Relaxed structures: amorphous SiO2/HfO2 with an oxide layer of 75% Dy and 25% V

Each slab has the added oxide between SiO2 below and HfO2 above. Learned potentials melted, quenched and relaxed it. DFT then relaxed only its middle, for up to 12 steps.

A slab (Dy6Hf24O110Si24V2), relaxed in r2SCAN:
166
Lattice="10.5 0 0 0 10.5 0 0 0 29" pbc="T T F"
O 6.755 5.609 5.064
O 3.919 6.022 5.054
O 9.316 6.219 5.071
O 10.026 8.776 5.07
O 8.464 3.611 5.238
O 1.366 6.71 5.237
O 8.96 0.891 5.453
Si 8.218 5.173 5.637
Si 10.4 7.28 5.638
Si 5.292 5.45 5.737
O 2.693 2.35 5.751
O 5.055 3.831 5.805
O 0.951 0.298 5.918
Si 9.948 10.167 5.921
Si 2.692 6.386 6.088
Si 8.991 2.382 6.157
O 4.995 1.237 6.445
Si 4.161 2.634 6.423
O 0.071 2.704 6.43
Si 1.38 1.749 6.516
O 3.12 7.67 6.982
O 5.401 6.365 7.104
O 5.299 9.043 7.057
O 2.547 5.173 7.181
O 8.339 5.241 7.256
O 10.437 7.407 7.269
O 9.418 9.768 7.419
O 8.08 2.36 7.511
Si 5.199 0.071 7.571
Si 4.609 7.704 7.639
O 3.86 3.095 7.945
O 1.715 1.569 8.08
O 6.625 0.3 8.279
Si 9.597 8.398 8.269
O 3.906 0.121 8.55
Si 3.162 4.442 8.509
O 8.208 7.57 8.538
Si 8.342 5.941 8.697
Si 7.36 1.652 8.764
Si 2.704 0.934 9.235
O 4.474 5.122 9.179
O 4.574 7.771 9.27
O 6.059 2.408 9.425
O 7.101 5.181 9.456
O 2.04 4.707 9.648
O 9.605 5.525 9.613
O 1.798 7.478 9.715
O 10.235 8.821 9.668
O 8.497 1.526 9.857
O 1.899 10.285 10.003
Si 5.696 5.082 10.188
O 3.49 1.997 10.27
Si 1.181 8.87 10.412
Si 1.886 6.079 10.554
Si 5.048 2.327 10.699
Si 4.363 7.421 10.863
O 5.733 6.44 11.149
Si 8.848 0.874 11.302
O 5.418 3.872 11.282
Si 9.618 5.584 11.265
O 8.324 9.879 11.297
O 3.264 6.344 11.37
O 0.678 5.872 11.586
O 8.503 6.676 11.71
O 5.41 1.252 11.848
O 10.279 1.338 11.777
O 4.575 8.692 11.789
Dy 6.988 8.431 11.922
O 1.338 8.761 11.979
O 9.157 4.307 12.152
O 7.882 1.642 12.476
Dy 7.31 5.315 13.048
Si 6.489 1.022 13.063
Dy 2.762 9.709 13.303
Dy 10.003 2.557 13.498
O 6.513 9.992 13.56
O 1.699 3.176 13.659
O 6.926 7.29 13.747
O 1.187 0.59 13.997
O 3.632 1.028 14.267
O 6.153 2.026 14.326
O 7.97 3.992 14.601
V 2.099 1.939 14.7
O 8.577 1.567 15.193
Si 7.397 2.657 15.258
Hf 7.041 8.595 15.34
O 3.231 8.863 15.307
O 8.821 9.229 15.606
O 0.476 2.102 15.763
Dy 4.79 1.209 16.186
O 2.968 2.552 16.227
Hf 9.71 0.344 16.434
O 6.716 6.968 16.449
O 0.957 9.669 16.415
O 6.08 9.905 16.525
O 6.599 2.774 16.65
V 2.505 9.242 16.799
O 3.268 0.121 17.535
Dy 1.349 2.766 17.727
O 8.293 0.352 17.896
O 2.42 7.848 17.899
O 0.146 1.101 18.169
O 0.221 4.707 18.198
O 5.036 4.67 18.239
Hf 6.243 6.476 18.255
O 10.168 7.953 18.25
O 5.027 8.177 18.34
O 5.464 1.235 18.491
Hf 0.923 6.555 18.585
Hf 6.534 9.797 18.616
Hf 6.442 3.149 18.666
O 7.625 4.985 18.835
O 7.465 7.901 18.965
O 2.91 2.792 19.367
O 8.12 2.672 19.61
Hf 9.354 0.985 19.719
Hf 3.819 0.907 19.795
Hf 9.347 4.387 19.8
O 2.567 6.194 19.794
Hf 3.733 8.093 19.826
Hf 3.879 4.579 19.895
Hf 9.16 8.359 19.907
O 2.73 9.806 19.999
O 7.926 10.03 20.15
O 0.029 2.832 20.284
O 5.305 3.044 20.346
O 5.154 6.333 20.283
O 10.233 6.341 20.27
O 5.23 9.848 20.279
O 10.46 9.848 20.348
O 4.054 1.097 21.947
O 9.305 1.102 21.945
O 4.058 4.598 21.948
O 9.308 4.603 21.947
O 9.311 8.095 21.948
O 4.06 8.103 21.95
O 1.329 1.097 22.141
O 6.579 1.098 22.144
O 1.333 4.598 22.143
O 6.583 4.599 22.142
O 1.338 8.097 22.141
O 6.585 8.096 22.143
Hf 0.215 2.848 22.428
Hf 5.465 2.849 22.431
Hf 0.217 6.348 22.432
Hf 5.469 6.347 22.432
Hf 0.218 9.846 22.428
Hf 5.466 9.846 22.432
Hf 2.8 1.096 23.53
Hf 8.05 1.098 23.529
Hf 2.801 4.595 23.532
Hf 8.052 4.598 23.531
Hf 2.804 8.096 23.533
Hf 8.054 8.097 23.532
O 4.092 2.847 23.9
O 9.342 2.85 23.897
O 4.095 6.345 23.901
O 9.346 6.347 23.903
O 4.095 9.848 23.905
O 9.344 9.85 23.896
O 1.651 2.845 23.957
O 6.902 2.849 23.959
O 1.654 6.348 23.961
O 6.905 6.347 23.96
O 1.653 9.845 23.957
O 6.904 9.846 23.958

A slab (Dy6Hf24O110Si24V2), relaxed in r2SCAN:
166
Lattice="10.5 0 0 0 10.5 0 0 0 30" pbc="T T F"
O 10.116 6.56 5.548
O 10.09 9.16 5.479
O 9.346 1.275 5.563
O 9.196 4.045 5.695
O 2.081 8.043 5.788
Si 0.441 7.893 6.06
O 7.469 5.895 6.229
Si 9.087 5.543 6.34
Si 9.2 10.285 6.255
O 4.703 9.292 6.379
O 7.614 9.796 6.351
O 5.853 1.203 6.545
Si 9.341 2.633 6.484
O 4.55 5.86 6.536
Si 3.198 8.731 6.861
Si 6.062 10.117 6.89
O 5.995 3.833 7.006
Si 6.083 5.442 7.002
O 0.166 2.857 7.386
Si 6.465 2.39 7.488
O 8.076 2.392 7.464
O 2.293 9.936 7.455
Si 3.392 6.002 7.737
O 0.282 7.858 7.702
O 10.027 10.475 7.66
O 1.754 5.787 7.803
O 9.614 5.577 7.917
O 3.493 7.612 8.013
O 6.267 6.156 8.445
Si 1.002 10.329 8.354
Si 0.398 6.431 8.512
O 6.15 9.936 8.507
O 3.85 4.76 8.706
O 1.461 1.271 8.936
Si 0.568 2.601 8.928
O 6.029 2.026 9.006
O 1.391 3.855 9.531
Si 6.287 0.555 9.677
O 9.671 2.41 9.707
O 0.942 9.527 9.807
Si 2.882 4.326 9.972
Si 6.616 5.96 10.036
O 0.204 6.577 10.084
O 7.822 0.468 10.244
O 8.019 6.771 10.28
O 6.9 4.456 10.638
O 5.124 0.24 10.723
Si 8.986 1.455 10.808
O 3.498 3.11 10.804
O 2.899 5.646 10.946
O 5.401 6.547 10.935
Si 9.389 6.273 10.985
Si 1.057 10.228 11.281
O 9.33 4.733 11.423
O 10.25 0.687 11.483
O 2.535 0.34 11.562
Si 7.928 3.994 11.838
O 8.209 2.401 11.865
Si 4.201 5.997 11.898
Si 4.13 0.405 11.982
Si 3.721 3.212 12.432
O 9.542 7.102 12.361
O 0.81 9.174 12.518
O 4.609 4.592 12.627
O 4.505 1.813 12.699
O 3.805 7.129 12.967
O 4.486 9.698 12.969
O 2.411 3.328 13.318
O 7.526 4.385 13.347
V 10.3 8.142 13.483
Si 4.281 8.393 13.9
O 0.827 7.332 14.434
O 8.96 8.743 14.438
O 5.587 8.04 14.742
O 2.955 8.752 14.845
Hf 8.107 4.1 15.225
O 3.958 1.248 15.422
Dy 1.895 3.395 15.351
O 9.929 3.465 15.455
O 7.854 0.273 15.758
Si 8.645 9.368 15.931
O 1.245 1.391 16.011
O 1.519 5.611 16.035
V 2.221 7.117 15.988
Hf 2.73 10.47 16.079
O 7.542 5.483 16.43
Dy 5.81 0.995 16.536
O 7.395 2.748 16.535
O 3.775 6.794 16.538
O 10.119 9.713 16.545
Dy 9.634 1.532 16.6
O 3.661 3.797 16.595
Dy 6.012 7.076 16.625
O 7.779 8.492 16.986
O 4.359 9.814 17.032
O 1.586 8.268 17.086
O 2.081 0.157 18.44
Hf 3.914 4.148 18.407
O 9.799 2.613 18.483
Dy 7.438 4.033 18.473
O 5.625 5.401 18.481
Hf 0.451 9.304 18.52
O 6.224 0.148 18.646
O 9.176 0.095 18.667
O 2.178 5.339 18.74
O 5.852 8.012 18.684
O 5.32 2.668 18.825
O 9.384 5.142 18.817
Dy 3.912 9.242 19.028
O 2.415 2.852 19.103
Hf 7.617 9.116 19.074
Hf 0.597 4.026 19.24
O 9.523 8.042 19.17
O 1.81 8.226 19.602
Hf 2.089 1.26 20.222
Hf 5.979 1.356 20.201
Hf 9.31 1.409 20.219
O 7.627 2.513 20.15
Hf 5.753 6.551 20.224
Hf 9.101 6.434 20.301
Hf 2.448 6.53 20.341
O 7.47 7.722 20.54
O 3.999 0.402 20.578
O 4.117 7.677 20.559
O 0.485 10.496 20.599
O 0.472 2.617 20.708
O 4.062 5.139 20.697
O 7.445 5.223 20.66
O 0.527 5.479 20.764
O 7.59 10.479 20.758
O 2.269 1.17 22.385
O 5.781 1.165 22.39
O 9.281 1.17 22.387
O 2.264 6.418 22.383
O 5.78 6.415 22.384
O 9.269 6.42 22.386
O 2.27 3.894 22.576
O 5.773 3.889 22.574
O 9.27 3.893 22.578
O 2.275 9.145 22.572
O 5.778 9.142 22.577
O 9.276 9.143 22.583
Hf 0.519 5.013 22.866
Hf 4.021 5.008 22.864
Hf 7.522 5.012 22.868
Hf 0.526 10.265 22.869
Hf 4.026 10.261 22.869
Hf 7.529 10.26 22.872
Hf 2.271 2.428 23.968
Hf 5.774 2.427 23.969
Hf 9.273 2.427 23.969
Hf 2.272 7.678 23.963
Hf 5.775 7.674 23.966
Hf 9.275 7.675 23.97
O 0.526 1.136 24.343
O 4.023 1.136 24.336
O 7.529 1.137 24.34
O 0.519 6.386 24.338
O 4.022 6.385 24.328
O 7.524 6.385 24.342
O 0.521 3.579 24.396
O 4.022 3.577 24.394
O 7.519 3.578 24.398
O 0.528 8.828 24.396
O 4.023 8.825 24.394
O 7.523 8.827 24.399

A slab (Dy6Hf24O110Si24V2), relaxed in r2SCAN:
166
Lattice="10.5 0 0 0 10.5 0 0 0 29" pbc="T T F"
O 8.869 8.301 5.179
O 10.175 5.834 5.3
O 0.759 0.532 5.437
O 6.502 7.397 5.426
O 6.655 10.052 5.429
O 0.396 3.266 5.482
O 6.299 2.237 5.566
O 8.28 4 5.581
O 0.887 8.255 5.741
Si 7.415 8.677 5.823
Si 10.03 7.358 5.867
Si 9.808 4.388 5.975
O 5.803 4.938 5.978
Si 6.811 3.659 6.172
Si 0.844 1.93 6.287
Si 6.358 0.833 6.41
Si 0.954 9.727 6.422
Si 6.037 6.415 6.622
O 2.39 1.992 6.85
O 4.859 0.7 7.126
O 2.43 9.941 7.09
O 7.738 0.859 7.309
O 4.779 7.23 7.263
O 9.678 7.114 7.43
O 10.159 9.803 7.444
O 10.222 1.77 7.487
O 7.6 8.695 7.466
Si 3.263 0.778 7.561
O 9.866 4.404 7.59
O 6.827 3.411 7.769
O 7.197 6.24 7.78
Si 9.21 0.554 7.956
Si 8.287 7.394 8.198
O 2.878 5.903 8.331
O 4.265 3.652 8.588
Si 3.914 7.117 8.607
Si 5.748 4.328 8.851
O 1.532 3.823 9.033
Si 10.446 4.198 9.085
O 3.312 0.739 9.179
Si 2.985 4.519 9.169
O 5.183 5.903 9.237
O 3.309 8.208 9.548
O 9.091 0.562 9.581
O 8.553 7.607 9.747
O 9.706 3.052 9.937
O 10.168 5.549 9.938
O 6.443 3.854 10.212
O 5.559 1.388 10.491
Si 4.078 0.755 10.626
Si 9.243 1.726 10.717
O 3.213 4.825 10.757
Si 9.226 6.548 10.797
Si 3.141 8.601 11.14
Si 6.373 2.587 11.184
O 4.317 9.718 11.233
O 7.924 5.792 11.406
O 7.858 2.049 11.515
O 3.191 1.571 11.654
O 1.788 9.248 11.675
O 10.156 1.381 11.999
Si 3.796 5.582 12.043
O 3.189 7.157 12.005
O 10.017 7.22 11.983
O 5.389 5.777 12.183
O 5.777 3.145 12.571
Si 6.924 5.86 12.643
Dy 1.571 0.884 12.749
O 3.307 4.684 13.305
Dy 0.976 7.745 13.328
O 7.036 7.298 13.511
O 1.095 3.029 13.779
O 7.46 4.827 13.784
Dy 9.361 2.474 14.237
O 1.244 9.783 14.195
Si 2.001 4.28 14.253
V 5.929 3.265 14.351
O 1.382 5.803 14.391
O 4.425 7.22 14.577
V 5.862 8.034 14.649
O 5.575 9.692 14.624
O 4.591 2.337 14.696
O 7.114 2.103 14.758
O 9.8 7.884 15.118
O 9.731 0.759 15.349
Dy 8.405 6.103 15.454
O 2.629 4.033 15.748
O 9.415 4.103 15.795
O 5.943 4.295 15.816
Hf 0.188 9.578 15.792
Dy 5.578 0.883 15.975
Dy 2.964 6.353 16.028
O 6.583 7.674 16.17
O 2.035 8.31 16.174
O 7.061 0.042 17.424
O 1.138 0.045 17.491
O 4.411 2.459 17.517
O 1.325 5.482 17.532
O 7.596 2.64 17.602
O 7.837 5.315 17.574
O 4.321 10.245 17.614
O 0.73 2.795 17.72
O 4.184 5.116 17.704
O 4.238 7.733 17.667
Hf 9.361 3.647 17.767
Hf 2.529 3.718 17.805
Hf 5.943 3.827 17.827
Hf 6.025 8.829 17.991
Hf 2.543 9.002 17.965
O 0.323 8.169 18.07
O 8.098 8.149 18.179
Si 9.498 8.551 18.899
Hf 7.596 1.097 19.103
Hf 0.817 1.187 19.102
Hf 4.27 1.096 19.22
O 9.424 2.024 19.218
O 2.578 2.23 19.309
Hf 0.84 6.298 19.261
Hf 7.767 6.314 19.305
Hf 4.223 6.358 19.275
O 6.024 7.402 19.438
O 2.488 7.492 19.416
O 5.97 2.217 19.465
O 9.594 4.875 19.483
O 6.071 4.92 19.607
O 9.487 10.025 19.555
O 2.51 4.903 19.694
O 6.01 10.093 19.686
O 2.538 10.221 19.681
O 9.533 7.342 19.98
O 0.771 0.761 21.328
O 4.274 0.756 21.327
O 7.779 0.76 21.331
O 0.774 6.011 21.34
O 4.276 6.006 21.337
O 7.782 6.009 21.335
O 0.778 3.484 21.536
O 4.274 3.48 21.525
O 7.779 3.483 21.53
O 0.778 8.731 21.528
O 4.279 8.729 21.522
O 7.782 8.732 21.525
Hf 2.527 4.598 21.823
Hf 6.027 4.597 21.817
Hf 9.528 4.6 21.824
Hf 2.529 9.846 21.807
Hf 6.03 9.847 21.811
Hf 9.53 9.851 21.814
Hf 0.776 2.009 22.918
Hf 4.275 2.009 22.913
Hf 7.777 2.011 22.918
Hf 0.779 7.265 22.923
Hf 4.28 7.263 22.917
Hf 7.781 7.263 22.918
O 2.524 0.715 23.279
O 6.026 0.716 23.284
O 9.526 0.718 23.288
O 6.023 3.157 23.34
O 9.526 3.16 23.35
O 2.529 5.97 23.294
O 6.032 5.967 23.288
O 9.528 5.97 23.298
O 2.532 8.412 23.341
O 6.03 8.409 23.339
O 9.53 8.414 23.345
O 2.528 3.157 23.35

A slab (Dy6Hf24O110Si24V2), relaxed in r2SCAN:
166
Lattice="10.5 0 0 0 10.5 0 0 0 29" pbc="T T F"
O 4.819 0.511 5.155
O 2.461 5.691 5.318
O 5.513 8.206 5.307
O 1.726 8.403 5.422
O 7.354 10.024 5.423
O 10.147 10.12 5.395
O 2.208 0.648 5.483
O 3.628 3.132 5.509
O 5.112 5.533 5.495
O 7.657 6.452 5.46
O 10.402 6.494 5.689
Si 3.611 1.467 5.831
Si 5.764 9.775 5.75
Si 3.704 4.766 5.921
Si 6.106 6.777 5.899
Si 1.202 9.896 5.901
Si 1.471 6.856 5.956
Si 8.765 9.824 6.239
Si 8.962 6.721 6.431
O 8.879 8.307 6.835
O 8.666 0.412 7.429
O 3.866 1.414 7.432
O 5.441 9.821 7.357
O 3.632 4.993 7.542
O 6.324 6.992 7.504
O 1.096 9.805 7.506
O 8.414 3.063 7.577
O 1.766 6.825 7.565
O 8.94 5.704 7.71
Si 5.03 0.634 8.249
Si 7.987 1.631 8.226
O 6.371 1.542 8.299
Si 3.048 6.274 8.387
Si 8.961 4.293 8.507
O 4.09 7.516 8.585
O 0.04 3.918 8.867
Si 5.732 7.438 8.918
Si 0.572 9.364 9.007
O 9.674 8.48 9.198
O 6.814 8.625 9.345
O 2.412 5.383 9.564
O 8.624 1.697 9.706
O 0.279 0.243 9.791
O 4.529 0.34 9.754
O 1.711 8.566 9.839
O 8.144 4.396 9.9
Si 1.132 4.452 9.94
O 5.893 6.398 10.149
Si 8.288 8.604 10.067
O 1.651 3.044 10.529
Si 9.464 0.674 10.624
O 8.455 9.948 10.92
O 8.186 7.359 11.13
O 0.724 5.458 11.219
Si 4.258 0.383 11.374
Si 2.081 8.483 11.44
Si 7.954 3.965 11.478
Si 6.682 6.668 11.567
O 2.885 7.057 11.693
O 3.251 9.597 11.695
O 3.496 1.763 11.813
O 7.085 2.726 11.932
O 9.928 1.25 12.018
Si 2.404 2.91 11.955
O 9.462 3.811 12.14
O 3.059 4.395 12.229
O 7.309 5.304 12.17
Si 2.108 5.722 12.172
O 5.492 0.151 12.353
O 0.803 8.466 12.408
O 5.838 7.498 12.596
Dy 9.824 6.771 12.877
Si 10.123 2.547 12.958
O 1.251 2.719 13.107
O 1.393 5.906 13.591
Dy 4.792 9.027 13.714
O 8.463 8.419 13.807
Dy 6.986 2.01 13.951
O 3 10.494 14.217
O 9.323 2.238 14.309
O 9.129 5.618 14.474
O 5.225 1.198 14.962
O 3.141 8.013 15.023
V 8.218 8.924 15.334
O 6.716 3.822 15.383
O 6.153 8.96 15.442
V 3.327 1.082 15.542
Dy 2.388 6.059 15.529
Hf 1.573 9.243 15.523
O 7.757 0.406 15.568
O 9.92 9.607 15.668
O 1.563 0.821 15.942
O 0.721 7.407 15.949
O 3.582 2.84 15.999
Hf 8.242 5.037 16.017
O 8.022 7.468 16.252
Dy 9.87 1.309 16.402
O 4.405 5.699 16.357
Hf 6.041 0.375 16.66
O 9.46 3.581 16.669
O 3.949 10.465 16.676
Hf 5.105 3.889 16.884
Dy 5.698 7.402 17.182
O 6.226 2.209 17.647
O 6.734 5.394 17.577
O 1.752 9.081 17.577
O 1.604 5.615 17.708
O 1.038 2.363 17.942
O 6.385 9.36 17.946
O 9.429 5.914 18.046
Hf 0.343 7.512 17.956
O 8.655 0.839 18.28
Hf 0.136 4.107 18.262
O 3.873 3.997 18.644
O 9.509 8.692 18.667
O 3.947 7.459 18.793
O 3.839 0.604 19.091
Hf 2.536 2.115 19.279
Hf 7.576 2.216 19.262
Hf 7.812 5.538 19.334
Hf 2.938 5.737 19.271
Hf 2.832 9.423 19.262
Hf 7.824 9.399 19.302
O 9.06 3.754 19.427
O 1.45 7.394 19.723
O 7.014 7.426 19.67
O 1.466 0.413 19.826
O 6.582 4.015 19.837
O 1.519 4.058 19.841
O 6.721 0.537 19.928
O 2.649 2.222 21.422
O 7.902 2.223 21.44
O 2.645 5.721 21.422
O 7.897 5.726 21.44
O 2.651 9.235 21.424
O 7.906 9.232 21.441
O 0.119 2.223 21.627
O 5.376 2.225 21.633
O 0.117 5.721 21.623
O 5.371 5.726 21.626
O 0.122 9.224 21.628
O 5.377 9.227 21.632
Hf 1.237 0.474 21.909
Hf 6.491 0.476 21.926
Hf 1.233 3.972 21.906
Hf 6.487 3.975 21.922
Hf 1.232 7.473 21.905
Hf 6.486 7.476 21.923
Hf 3.896 2.224 23.013
Hf 9.154 2.22 23.023
Hf 3.895 5.724 23.011
Hf 9.151 5.721 23.022
Hf 3.899 9.227 23.011
Hf 9.156 9.223 23.023
O 2.606 0.479 23.384
O 5.046 0.474 23.445
O 7.86 0.475 23.402
O 10.303 0.472 23.444
O 2.602 3.976 23.38
O 5.042 3.977 23.441
O 7.856 3.974 23.396
O 10.299 3.971 23.441
O 2.603 7.476 23.374
O 5.041 7.475 23.442
O 7.856 7.475 23.397
O 10.299 7.469 23.439

A slab (Dy6Hf24O110Si24V2), relaxed in r2SCAN:
166
Lattice="10.5 0 0 0 10.5 0 0 0 29" pbc="T T F"
O 3.032 5.545 5.097
O 1.016 7.548 5.132
O 3.666 2.724 5.174
O 10.329 9.98 5.323
O 8.821 7.913 5.399
O 6.169 8.656 5.522
O 4.324 0.111 5.559
O 1.853 0.997 5.705
O 9.912 2.078 5.819
O 6.963 6.157 5.762
Si 2.386 6.914 5.779
O 3.54 8.05 5.76
Si 10.304 8.427 5.801
Si 3.625 4.202 5.864
Si 3.38 1.358 6.026
Si 0.332 0.782 6.141
Si 7.364 7.682 6.066
Si 4.714 9.126 6.104
O 5.187 4.408 6.231
O 7.902 3.769 6.251
O 10.488 4.592 6.543
Si 6.7 4.818 6.608
Si 9.413 3.357 6.686
O 2.556 3.998 7.087
O 1.871 6.428 7.263
O 10.494 8.426 7.431
Si 1.29 4.928 7.499
O 3.558 1.579 7.633
O 0.295 0.471 7.744
O 7.48 7.823 7.665
O 4.841 9.188 7.705
O 9.469 2.91 8.247
O 6.757 5.049 8.22
Si 10.331 9.633 8.52
O 4.723 3.605 8.847
O 8.777 9.814 8.9
Si 4.191 2.077 9.012
O 0.813 4.639 9.011
Si 7.792 8.536 9.075
Si 5.119 9.823 9.171
O 5.348 0.942 9.258
Si 5.526 4.919 9.252
O 4.311 6.042 9.383
Si 10.21 3.566 9.572
O 6.446 9.11 9.737
O 0.828 9.359 9.726
O 8.55 7.549 10.1
O 3.094 1.942 10.187
O 3.944 9.475 10.226
O 0.53 2.461 10.435
O 9.173 4.301 10.574
O 5.847 5.012 10.864
Si 4.442 5.892 11.035
Si 1.837 1.896 11.204
Si 0.978 9.398 11.326
O 4.636 7.35 11.646
Si 3.752 8.702 11.639
Si 8.83 7.833 11.691
O 1.406 0.417 11.752
O 3.304 5.066 11.827
O 2.172 8.407 11.774
O 10.105 8.84 11.945
Si 9.153 4.759 12.151
O 9.151 6.388 12.333
O 7.592 8.497 12.404
O 2.355 2.688 12.537
O 0.081 4.283 12.783
O 4.285 9.577 12.899
Si 3.037 4.068 13.098
O 8.006 4.144 13.064
Dy 6.449 9.965 13.386
O 4.41 3.862 13.918
O 6.658 1.474 14.02
O 3.677 7.282 14.114
O 2.07 4.72 14.254
Si 0.46 4.435 14.377
O 9.287 0.762 14.709
Dy 8.165 2.853 14.733
V 3.741 8.827 14.76
O 2.333 9.684 15.023
O 0.045 3.046 15.148
O 10.095 5.563 15.102
O 7.545 9.069 15.11
Dy 4.955 2.085 15.249
O 5.146 9.846 15.224
Dy 4.779 5.706 15.349
Dy 8.601 7.015 15.425
Dy 1.093 1.097 15.734
O 6.365 3.772 15.747
O 6.46 6.898 15.734
O 9.967 8.843 15.79
O 2.876 2.341 15.885
V 8.751 10.164 15.852
O 4.113 7.902 16.477
Hf 6.201 8.707 16.897
O 7.295 0.022 17.059
O 8.334 2.614 17.241
O 9.631 0.284 17.301
O 4.482 4.94 17.409
O 4.942 2.369 17.521
O 8.311 7.974 17.532
O 1.078 2.276 17.619
O 1.302 4.743 17.59
O 8.335 5.159 17.578
O 1.338 7.581 17.619
O 1.489 10.155 17.573
Hf 2.936 3.338 17.715
Hf 6.643 3.631 17.776
O 4.727 9.964 17.782
Hf 10.25 8.756 17.919
Hf 10.016 3.6 17.971
Hf 3.005 8.833 17.982
O 6.127 7.346 18.594
Hf 8.233 0.847 18.939
Hf 8.083 6.467 19.036
Hf 4.957 0.923 19.126
Hf 1.287 6.103 19.089
Hf 1.21 0.939 19.185
O 3.044 1.984 19.186
O 6.694 2.153 19.223
Hf 4.689 6.015 19.156
O 9.979 7.24 19.282
O 3.152 7.289 19.264
O 9.879 2.09 19.363
O 6.494 4.901 19.487
O 3.008 4.726 19.563
O 10.112 4.762 19.582
O 2.947 10.025 19.645
O 10.069 9.984 19.582
O 6.623 10.145 19.615
O 1.276 0.713 21.233
O 4.783 0.715 21.228
O 8.286 0.709 21.237
O 1.273 5.96 21.233
O 4.782 5.96 21.229
O 8.278 5.959 21.233
O 1.277 3.436 21.421
O 4.78 3.438 21.422
O 8.277 3.432 21.422
O 1.281 8.688 21.424
O 4.785 8.69 21.413
O 8.287 8.685 21.424
Hf 3.027 4.556 21.715
Hf 6.531 4.556 21.716
Hf 10.026 4.555 21.715
Hf 3.034 9.807 21.711
Hf 6.537 9.808 21.711
Hf 10.034 9.808 21.722
Hf 1.279 1.971 22.814
Hf 4.781 1.973 22.811
Hf 8.279 1.971 22.817
Hf 1.278 7.222 22.813
Hf 4.781 7.225 22.806
Hf 8.28 7.22 22.815
O 3.035 0.683 23.178
O 6.531 0.684 23.18
O 10.034 0.682 23.194
O 3.028 3.124 23.242
O 6.529 3.125 23.246
O 10.027 3.123 23.242
O 3.028 5.935 23.179
O 6.531 5.934 23.185
O 10.028 5.931 23.185
O 3.034 8.374 23.236
O 6.529 8.375 23.236
O 10.031 8.373 23.249
